Relaxed crystal structures

Ni2N (P42/mnm), relaxed in r2SCAN:
{"group": "P4_2/mnm", "cell": {"a": 4.534, "c": 2.789}, "sites": [["N", "2a", 0, 0, 0], ["Ni", "4f", 0.2942, 0.2942, 0]]}

Cs2Au (P42/mnm), relaxed in r2SCAN:
{"group": "P4_2/mnm", "cell": {"a": 8.697, "c": 5.209}, "sites": [["Au", "2a", 0, 0, 0], ["Cs", "4f", 0.2973, 0.2973, 0]]}

Cs2Ag (P42/mnm), relaxed in r2SCAN:
{"group": "P4_2/mnm", "cell": {"a": 9.048, "c": 5.387}, "sites": [["Ag", "2a", 0, 0, 0], ["Cs", "4f", 0.2957, 0.2957, 0]]}

Cs2I (P42/mnm), relaxed in r2SCAN:
{"group": "P4_2/mnm", "cell": {"a": 9.484, "c": 5.364}, "sites": [["I", "2a", 0, 0, 0], ["Cs", "4f", 0.2891, 0.2891, 0]]}

Cs2Br (P42/mnm), relaxed in r2SCAN:
{"group": "P4_2/mnm", "cell": {"a": 8.962, "c": 5.11}, "sites": [["Br", "2a", 0, 0, 0], ["Cs", "4f", 0.2913, 0.2913, 0]]}

Cs2H (P42/mnm), relaxed in r2SCAN:
{"group": "P4_2/mnm", "cell": {"a": 8.128, "c": 4.609}, "sites": [["H", "2a", 0, 0, 0], ["Cs", "4f", 0.3051, 0.3051, 0]]}

Rb2Au (P42/mnm), relaxed in r2SCAN:
{"group": "P4_2/mnm", "cell": {"a": 8.339, "c": 4.931}, "sites": [["Au", "2a", 0, 0, 0], ["Rb", "4f", 0.2952, 0.2952, 0]]}

Cs2Hg (P42/mnm), relaxed in r2SCAN:
{"group": "P4_2/mnm", "cell": {"a": 9.166, "c": 5.523}, "sites": [["Hg", "2a", 0, 0, 0], ["Cs", "4f", 0.2941, 0.2941, 0]]}

Cs2Au (P42/mnm), relaxed in r2SCANh:
{"group": "P4_2/mnm", "cell": {"a": 8.705, "c": 5.271}, "sites": [["Au", "2a", 0, 0, 0], ["Cs", "4f", 0.298, 0.298, 0]]}

Cs2Na (P42/mnm), relaxed in r2SCAN:
{"group": "P4_2/mnm", "cell": {"a": 11.064, "c": 5.094}, "sites": [["Na", "2a", 0, 0, 0], ["Cs", "4f", 0.2697, 0.2697, 0]]}
